Relaxed structures: amorphous Zr80Si20

A learned potential made each cell by melting and quenching, and DFT then relaxed it at 0 K.

A cell of the glass, with its volume free (20 Si and 80 Zr atoms), relaxed in r2SCAN:
100
Lattice="12.8755 0 0 0 12.8755 0 0 0 12.8755" pbc="T T T"
Si 10.974 2.783 0.324
Zr 2.417 5.863 0.261
Si 5.925 1.332 0.457
Zr 8.162 3.253 0.644
Si 0.96 11.59 0.625
Zr 3.119 0.956 0.858
Zr 11.381 10.582 1.185
Si 3.612 3.654 1.343
Zr 6.301 9.391 1.255
Zr 3.404 10.643 1.299
Zr 0.816 3.223 1.677
Zr 8.001 0.27 1.802
Zr 12.736 6.896 1.934
Zr 9.492 7.279 1.851
Zr 5.602 5.994 1.952
Si 2.394 8.043 2.065
Zr 8.739 10.238 2.346
Zr 10.794 1.268 2.639
Zr 10.842 4.331 2.562
Zr 5.407 12.466 2.582
Zr 5.89 2.751 2.763
Zr 1.03 0.184 2.891
Zr 3.158 5.565 3.236
Zr 0.878 10.049 3.175
Si 8.547 2.708 3.289
Si 7.144 7.985 3.348
Si 11.215 8.936 3.333
Zr 2.974 2.332 3.812
Zr 8.071 5.39 3.826
Si 0.486 4.941 3.872
Zr 4.195 8.964 3.861
Zr 10.818 11.5 4.169
Zr 11.121 6.558 4.575
Zr 12.767 2.36 4.662
Si 5.211 4.485 4.738
Zr 6.725 10.464 4.674
Zr 1.491 7.329 4.751
Zr 8.003 0.534 4.9
Zr 3.635 12.039 4.963
Zr 9.179 8.534 5.19
Zr 10.048 3.309 5.409
Zr 5.943 7.056 5.601
Si 2.094 9.811 5.631
Zr 5.078 1.832 5.809
Zr 0.538 12.338 5.784
Si 10.738 0.698 5.928
Zr 2.541 4.551 5.948
Zr 7.381 3.417 6.076
Zr 12.141 9.556 6.056
Zr 12.229 4.984 6.573
Zr 2.256 1.651 6.684
Zr 9.069 11.236 6.733
Si 6.237 12.239 6.75
Zr 4.657 9.795 6.951
Si 7.37 8.988 7.144
Zr 8.602 6.157 7.278
Si 10.949 7.459 7.298
Zr 3.586 7.062 7.597
Zr 0.843 7.467 7.582
Zr 12.152 2.345 7.724
Zr 5.462 4.818 7.687
Zr 9.014 1.144 7.955
Si 9.803 3.764 8.079
Zr 1.627 10.589 8.18
Zr 11.659 12.175 8.263
Zr 3.997 12.383 8.355
Zr 6.302 1.515 8.57
Zr 1.525 4.63 8.82
Zr 9.428 9.129 8.937
Zr 3.836 2.848 9.076
Zr 6.317 7.513 9.103
Zr 6.821 11.02 9.251
Zr 12.279 9 9.356
Zr 1.419 0.917 9.53
Zr 11.253 5.659 9.468
Zr 7.73 4.222 9.794
Zr 3.936 9.389 9.841
Si 9.422 11.995 9.907
Si 8.819 6.781 10.172
Si 12.787 3.093 10.289
Zr 4.182 5.829 10.448
Zr 10.302 2.245 10.514
Zr 1.535 7.218 10.528
Zr 4.346 0.782 11.043
Zr 7.591 1.002 11.184
Zr 11.898 11.143 11.235
Zr 2.224 11.371 11.172
Si 6.332 9.169 11.265
Zr 2.333 3.289 11.646
Zr 10.986 7.856 11.867
Zr 8.727 10.19 11.97
Zr 5.397 3.678 12.068
Zr 12.563 4.931 12.25
Zr 9.746 5.107 12.19
Zr 7.112 6.645 12.333
Zr 0.083 1.065 12.352
Zr 5.866 11.585 12.366
Zr 10.011 0.107 12.68
Zr 4.196 8.081 12.652
Zr 0.945 8.984 12.779

A cell of the glass, with its volume free (20 Si and 80 Zr atoms), relaxed in r2SCAN:
100
Lattice="12.8665 0 0 0 12.8665 0 0 0 12.8665" pbc="T T T"
Si 4.302 3.876 0.202
Zr 3.658 1.144 0.355
Zr 12.653 4.645 0.438
Zr 2.709 9.249 0.549
Zr 12.818 7.684 0.662
Zr 9.644 4.074 0.896
Zr 2.942 6.236 0.85
Zr 6.226 5.818 1.104
Zr 7.596 8.714 1.107
Zr 5.416 11.043 1.075
Zr 8.384 12.145 1.06
Si 6.127 0.805 1.4
Zr 11.095 1.201 1.41
Zr 9.899 6.86 1.578
Zr 0.305 11.881 1.657
Zr 10.617 10.029 1.831
Si 4.847 8.143 1.851
Zr 1.004 1.998 2.045
Si 2.949 11.616 2.168
Zr 8.453 2.02 2.52
Zr 5.667 3.198 2.555
Zr 2.756 3.981 2.578
Zr 1.135 9.461 3.054
Si 7.668 10.532 3.166
Si 11.668 7.993 3.267
Zr 3.92 0.945 3.423
Zr 0.118 5.435 3.363
Zr 7.953 5.145 3.549
Zr 2.813 7.372 3.779
Si 12.415 0.577 3.897
Zr 6.718 8.037 3.867
Zr 4.381 10.138 3.946
Zr 9.845 12.358 3.861
Zr 6.878 0.1 3.979
Zr 10.932 3.017 4.061
Zr 5.112 5.7 4.205
Zr 9.508 8.997 4.701
Zr 12.016 10.638 4.758
Zr 1.889 12.175 4.811
Zr 10.286 6.068 4.929
Si 3.991 3.296 4.952
Zr 1.254 2.441 5.239
Si 9.005 1.542 5.442
Zr 6.632 2.979 5.405
Zr 0.224 7.629 5.461
Si 4.799 12.354 5.528
Si 2.284 9.519 5.627
Zr 2.299 5.231 5.845
Zr 6.81 10.279 5.936
Zr 7.615 6.725 6.437
Zr 11.608 1.045 6.515
Zr 4.568 7.95 6.484
Zr 12.19 4.579 6.587
Zr 9.577 11.625 6.789
Zr 6.983 0.495 7.018
Zr 3.844 1.614 7.114
Zr 9.044 3.787 7.219
Si 1.382 0.21 7.289
Zr 11.22 8.062 7.258
Zr 5.178 5.049 7.384
Si 8.697 9.074 7.483
Zr 3.941 10.929 7.546
Zr 0.584 10.389 7.66
Zr 1.726 7.504 7.896
Zr 0.99 2.451 8.693
Si 11.16 2.811 8.693
Zr 2.778 4.637 8.913
Zr 7.34 11.227 8.855
Si 5.15 0.195 9.042
Si 7.409 5.437 8.995
Zr 6.553 2.748 9.062
Zr 6.546 8.196 9.052
Zr 9.621 6.973 9.283
Si 4.047 7.183 9.297
Zr 12.202 12.801 9.344
Zr 9.276 0.919 9.373
Zr 10.385 10.198 9.391
Zr 2.54 12.753 9.745
Zr 12.462 5.091 9.796
Zr 12.465 8.162 10.028
Zr 2.596 9.583 10.056
Zr 4.193 2.333 10.519
Zr 9.198 3.938 10.48
Zr 5.224 5.262 10.866
Zr 4.901 10.911 10.854
Zr 2.078 6.852 11.184
Zr 6.678 0.329 11.434
Zr 11.657 2.477 11.373
Zr 7.783 10.248 11.474
Zr 1.919 3.699 11.678
Zr 7.962 6.64 11.689
Si 10.724 6.091 11.784
Zr 0.076 10.458 11.775
Zr 5.083 8.065 11.943
Zr 10.564 12.204 11.851
Zr 0.73 0.744 12.053
Zr 10.232 8.862 12.123
Si 9.179 1.693 12.339
Si 2.6 11.623 12.302
Zr 6.769 3.002 12.479

A cell of the glass, with its volume free (20 Si and 80 Zr atoms), relaxed in r2SCAN:
100
Lattice="12.8595 0 0 0 12.8595 0 0 0 12.8595" pbc="T T T"
Zr 1.164 2.093 0.138
Zr 10.935 9.262 0.222
Zr 3.016 4.088 0.345
Zr 7.484 9.994 0.359
Zr 9.535 12.363 0.397
Zr 6.151 3.028 0.53
Zr 6.309 0.086 0.665
Si 10.458 6.603 0.862
Zr 11.302 3.855 0.986
Zr 2.646 11.955 0.965
Zr 8.154 5.068 1.213
Si 4.006 1.528 1.3
Si 5.08 10.661 1.54
Zr 2.803 6.867 1.69
Si 0.395 10.104 1.92
Zr 12.054 1.039 2.111
Zr 6.036 7.954 2.347
Zr 12.47 7.538 2.509
Zr 0.826 4.59 2.596
Zr 9.043 8.296 2.64
Zr 9.117 2.047 2.653
Zr 4.463 4.473 2.781
Zr 10.763 11.052 2.799
Zr 2.94 9.477 2.959
Zr 7.453 11.168 3.017
Zr 2.193 1.945 3.191
Zr 6.151 1.956 3.351
Zr 10.079 5.527 3.53
Zr 4.306 12.364 3.601
Si 11.514 3.2 3.731
Zr 1.117 11.981 3.752
Zr 7.145 4.939 4.031
Si 1.708 7.326 4.29
Zr 4.535 7.247 4.601
Si 10.777 7.938 4.753
Zr 11.007 0.453 4.981
Zr 0.09 9.51 5.014
Zr 7.988 0.273 5.095
Zr 2.342 4.796 5.13
Zr 12.354 5.811 5.45
Zr 9.604 10.318 5.365
Zr 9.457 3.253 5.507
Zr 6.338 10.104 5.533
Zr 0.482 2.345 5.595
Zr 4.031 2.56 5.578
Si 2.552 0.228 5.808
Zr 8.524 6.981 5.946
Si 6.745 2.684 6.022
Zr 3.109 10.281 5.958
Zr 5.373 5.243 6.388
Zr 5.267 0.107 6.504
Zr 0.215 12.022 6.95
Zr 2.546 7.094 7.015
Zr 5.781 8.088 7.434
Zr 11.239 8.391 7.579
Si 8.468 9.278 7.641
Zr 8.496 1.414 7.749
Si 3.235 4.465 7.738
Si 1.134 9.427 7.704
Zr 11.379 2.018 7.852
Zr 7.795 4.44 7.889
Zr 0.536 4.463 7.871
Zr 10.38 11.507 7.921
Zr 2.305 1.855 8.102
Si 4.923 10.632 8.112
Zr 10.559 5.212 8.235
Zr 5.257 2.925 8.475
Zr 7.371 11.692 8.49
Zr 2.552 11.815 8.636
Si 4.863 0.306 9.127
Zr 8.416 7.036 9.163
Zr 4.816 6.158 9.566
Zr 0.858 7.104 9.551
Zr 3.204 9.027 9.627
Si 9.397 2.945 9.845
Zr 12.65 10.269 9.939
Zr 0.418 0.599 10.099
Zr 6.391 9.068 10.133
Zr 10.088 0.216 10.266
Zr 2.363 4.123 10.321
Zr 9.441 9.859 10.327
Zr 6.9 1.449 10.612
Zr 12.122 3.529 10.594
Zr 11.312 7.451 10.643
Zr 7.345 4.637 10.947
Si 4.915 3.66 11.078
Si 2.045 11.33 11.226
Zr 4.842 11.337 11.176
Si 7.659 11.771 11.203
Zr 3.608 1.206 11.331
Zr 9.924 5.191 11.418
Si 2.789 6.725 11.65
Si 11.551 1.375 12.28
Zr 8.109 7.519 12.313
Zr 1.272 8.91 12.464
Zr 9.033 2.418 12.551
Zr 0.3 5.858 12.643
Zr 4.448 8.773 12.604
Zr 12.555 11.767 12.717
Zr 5.334 5.959 12.799

A cell of the glass, with its volume free (20 Si and 80 Zr atoms), relaxed in r2SCAN:
100
Lattice="12.8802 0 0 0 12.8802 0 0 0 12.8802" pbc="T T T"
Zr 0.259 10.588 0.033
Zr 10.912 12.824 0.132
Zr 2.035 3.027 0.176
Zr 3.575 7.959 0.212
Si 1.783 5.909 0.383
Zr 7.553 2.014 0.459
Si 9.763 3.872 0.526
Zr 9.442 7.043 0.566
Zr 6.494 7.608 1.129
Zr 12.212 2.614 1.309
Zr 0.3 7.88 1.428
Zr 4.221 4.84 1.502
Zr 1.723 12.75 1.545
Zr 7.416 4.742 1.711
Si 2.414 10.098 1.654
Zr 10.776 10.193 1.707
Zr 4.622 1.369 1.925
Zr 5.187 10.324 1.91
Zr 8.5 12.393 1.965
Zr 0.84 5.059 2.715
Zr 10.657 5.046 2.807
Zr 9.688 2.196 2.91
Zr 11.697 12.877 2.884
Si 8.446 6.842 3.134
Zr 8.025 9.529 3.102
Zr 3.176 8.053 3.182
Zr 2.478 2.505 3.411
Zr 10.947 7.931 3.515
Zr 0.435 10.16 3.675
Zr 6.847 2.48 3.796
Zr 5.863 6.508 3.907
Zr 6.355 12.297 3.915
Si 3.2 5.462 4.052
Zr 3.333 11.776 4.225
Si 0.999 0.214 4.438
Zr 12.416 2.906 4.505
Zr 10.265 10.721 4.671
Si 4.546 1.313 4.835
Zr 8.407 4.77 4.954
Zr 5.518 9.539 4.993
Zr 0.999 7.043 5.096
Zr 8.627 0.561 5.389
Si 2.662 9.424 5.474
Zr 4.825 3.958 5.608
Zr 10.982 5.994 5.917
Zr 8.703 7.973 5.869
Zr 11.578 0.3 6.045
Si 11.866 8.714 6
Zr 2.054 4.01 6.103
Zr 4.003 7.124 6.215
Si 6.567 5.936 6.576
Zr 0.844 11.202 6.603
Zr 2.423 1.064 6.699
Zr 10.17 2.973 6.662
Zr 7.902 10.755 6.764
Zr 5.818 0.007 6.999
Zr 7.047 2.922 7.161
Si 12.873 2.444 7.27
Zr 0.097 5.119 7.349
Zr 10.924 10.628 7.657
Zr 3.801 10.713 7.751
Zr 1.567 8.554 7.876
Zr 6.32 8.382 7.973
Zr 8.758 5.697 8.195
Zr 9.028 0.424 8.343
Zr 4.26 3.099 8.538
Zr 2.75 5.903 8.474
Zr 11.785 7.345 8.826
Zr 9.132 8.849 9.014
Si 1.807 12.434 8.984
Zr 12.066 0.616 9.099
Si 8.854 3.083 9.12
Zr 5.784 5.354 9.235
Zr 11.306 4.005 9.402
Zr 1.685 2.749 9.465
Zr 4.236 0.361 9.724
Zr 0.232 10.386 9.836
Zr 6.621 11.011 9.878
Si 0.645 5.365 10.022
Zr 4.216 8.17 10.059
Zr 6.878 1.605 10.243
Zr 10.24 11.394 10.512
Si 9.906 6.446 10.617
Zr 7.315 7.635 10.95
Zr 3.174 5.179 11.14
Zr 1.308 7.831 11.176
Zr 10.004 1.933 11.304
Si 12.614 2.713 11.414
Zr 8.098 4.507 11.351
Zr 0.831 0.261 11.502
Zr 3.085 10.848 11.591
Zr 11.177 8.624 11.752
Si 8.281 12.669 11.834
Zr 4.962 2.938 11.932
Si 5.637 5.732 12.134
Si 5.578 9.658 12.108
Si 3.332 0.704 12.348
Zr 12.036 5.345 12.307
Zr 5.742 12.462 12.567
Zr 8.211 10.032 12.803

A cell of the glass, with its volume free (20 Si and 80 Zr atoms), relaxed in r2SCAN:
100
Lattice="12.8762 0 0 0 12.8762 0 0 0 12.8762" pbc="T T T"
Zr 9.819 8.109 0.171
Zr 5.175 1.543 0.332
Zr 12.559 0.696 0.425
Zr 12.555 6.47 0.371
Zr 9.939 11.643 0.534
Zr 8.897 5.232 0.556
Zr 6.064 6.516 0.816
Zr 11.674 3.746 0.949
Zr 12.437 9.365 0.891
Zr 2.827 6.963 1.198
Zr 7.125 9.969 1.221
Zr 3.983 3.878 1.433
Si 1.457 2.69 1.455
Si 6.899 3.497 1.519
Si 10.274 1.419 1.569
Zr 2.64 0.188 1.714
Zr 7.665 0.403 1.791
Zr 2.732 10.044 1.823
Si 8.099 7.522 2.416
Zr 0.006 11.681 2.734
Si 0.412 7.466 2.756
Zr 1.295 4.878 3.017
Zr 10.655 6.575 2.965
Zr 9.883 9.71 3.032
Zr 5.406 8.364 3.057
Zr 4.988 11.722 3.058
Zr 9.116 3.17 3.221
Zr 12.531 1.829 3.316
Si 4.129 5.836 3.382
Zr 5.773 1.992 3.5
Zr 6.9 5.336 3.686
Zr 10.252 12.724 3.724
Si 11.632 4.21 4.009
Zr 2.572 8.133 4.108
Zr 2.657 1.744 4.155
Zr 7.416 11.316 4.159
Zr 12.68 9.465 4.628
Si 8.022 1.099 4.748
Zr 2.408 11.455 4.688
Zr 7.772 8.335 5.227
Zr 4.19 3.711 5.376
Si 2.371 5.737 5.43
Si 10.455 8.042 5.369
Zr 12.709 6.529 5.468
Zr 9.872 5.24 5.744
Zr 0.099 0.128 5.79
Zr 10.497 1.971 5.841
Zr 4.832 9.712 5.846
Zr 4.862 6.792 5.917
Zr 10.026 10.698 5.92
Zr 0.547 3.645 6.134
Zr 5.437 0.338 6.268
Zr 7.458 3.207 6.346
Si 7.318 5.959 6.38
Si 7.166 10.659 6.737
Zr 1.921 8.239 6.858
Si 0.462 10.628 7.052
Zr 8.377 0.128 7.333
Zr 2.457 1.766 7.455
Zr 3.169 11.345 7.622
Si 5.005 2.674 7.841
Si 12.469 1.709 7.902
Zr 3.034 5.007 7.927
Si 11.799 5.417 8.013
Zr 11.608 8.308 7.983
Zr 6.577 8.194 8.245
Zr 11.28 12.111 8.221
Zr 9.078 6.435 8.321
Zr 10.128 3.169 8.547
Zr 9.009 10.052 8.617
Zr 6.129 5.058 8.778
Zr 3.807 8.232 8.944
Zr 6.056 11.195 9.192
Zr 1.128 12.751 9.304
Zr 7.16 2.11 9.417
Zr 0.559 3.583 9.545
Zr 1.007 9.695 9.48
Zr 1.072 6.586 9.635
Zr 4.322 0.546 9.715
Zr 3.681 3.436 10.259
Si 9.898 8.171 10.28
Si 3.428 10.744 10.272
Si 8.461 4.455 10.351
Zr 9.312 12.71 10.412
Zr 11.762 1.383 10.598
Zr 10.994 5.511 10.716
Zr 7.475 6.952 11.024
Zr 11.389 10.683 10.951
Si 12.176 8.074 11.1
Zr 4.229 6.23 11.174
Zr 8.055 10.023 11.374
Zr 6.991 0.019 11.678
Zr 6.242 4.032 11.786
Zr 2.2 1.636 11.859
Zr 2.042 8.633 11.884
Zr 5.067 8.96 11.972
Zr 1.478 11.541 12.17
Zr 9.018 2.417 12.262
Zr 1.577 4.661 12.354
Zr 4.579 11.646 12.711

A cell of the glass, with its volume free (20 Si and 80 Zr atoms), relaxed in r2SCAN:
100
Lattice="12.852 0 0 0 12.852 0 0 0 12.852" pbc="T T T"
Zr 10.108 8.755 0.012
Zr 6.163 5.712 0.053
Zr 0.196 10.137 0.105
Zr 11.37 3.754 0.282
Zr 3.393 10.236 0.287
Zr 9.255 5.605 0.603
Si 7.497 3.353 0.796
Zr 12.46 6.812 0.835
Zr 5.242 12.643 1.021
Zr 3.262 5.881 1.245
Zr 8.673 0.385 1.304
Si 7.766 7.782 1.313
Zr 4.656 3.157 1.563
Zr 1.738 0.06 2.009
Zr 5.303 8.764 2.03
Zr 11.34 11.831 1.978
Si 11.733 9.074 2.407
Zr 2.221 8.174 2.502
Zr 8.806 10.17 2.489
Si 2.118 2.736 2.57
Si 11.253 4.936 2.623
Zr 12.11 2.16 2.72
Zr 6.582 5.495 2.812
Zr 0.973 5.049 3.04
Si 3.542 10.98 2.954
Zr 6.784 1.549 3.117
Zr 9.142 3.391 3.054
Zr 9.828 7.138 3.107
Zr 6.259 11.453 3.668
Zr 4.17 1.135 3.874
Si 4.468 6.985 3.853
Si 12.782 12.614 4.143
Zr 9.219 0.049 4.208
Zr 1.012 10.099 4.174
Zr 7.185 8.258 4.27
Zr 3.55 4.428 4.441
Zr 12.544 7.319 4.54
Zr 10.824 10.242 4.856
Zr 1.279 2.126 5.035
Si 8.381 5.43 4.968
Zr 4.48 9.477 5.106
Zr 6.192 3.486 5.193
Zr 11.182 4.59 5.306
Zr 2.671 12.194 5.372
Zr 11.351 1.469 5.791
Si 1.028 4.882 5.82
Zr 2.523 7.185 5.917
Zr 8.77 2.699 5.969
Zr 9.741 7.602 6.097
Zr 7.789 10.648 6.119
Zr 5.799 6.262 6.197
Zr 6.516 0.585 6.277
Zr 12.651 11.829 6.79
Zr 3.717 1.943 6.871
Si 9.222 12.842 7.066
Zr 12.392 8.824 7.29
Zr 2.3 9.93 7.341
Si 4.582 8.319 7.6
Si 10.751 3.454 7.747
Zr 3.111 4.831 7.666
Zr 4.928 11.342 7.684
Zr 0.59 2.825 7.832
Zr 8.69 5.337 7.975
Zr 7.456 8.474 7.983
Zr 12.458 5.863 8.051
Zr 5.915 3.637 8.257
Zr 10.125 10.407 8.398
Zr 2.167 12.766 8.577
Si 10.2 7.572 8.757
Si 5.438 1.006 8.858
Zr 8.423 2.207 8.871
Zr 11.036 0.674 9.116
Zr 2.497 7.384 9.27
Zr 7.532 12.029 9.255
Zr 5.658 6.276 9.428
Zr 3.098 2.46 9.855
Zr 12.636 11.165 9.856
Zr 5.486 9.412 9.98
Si 0.583 1.429 10.276
Zr 11.557 3.352 10.276
Si 8.373 9.751 10.393
Zr 2.307 9.94 10.433
Zr 12.366 8.199 10.602
Zr 7.967 4.356 10.903
Zr 1.084 5.346 10.924
Zr 10.763 5.89 10.877
Zr 8.054 7.205 10.929
Zr 4.689 12.196 10.904
Zr 6.147 2.145 11.395
Zr 4.006 4.486 11.507
Zr 9.986 11.563 11.647
Zr 9.225 1.828 11.757
Zr 1.867 12.554 11.831
Zr 4.468 7.715 11.942
Si 7.302 12.637 11.916
Si 1.737 7.882 12.305
Si 3.717 1.605 12.42
Zr 11.981 0.835 12.531
Zr 6.982 10.095 12.676
Zr 1.389 2.972 12.768
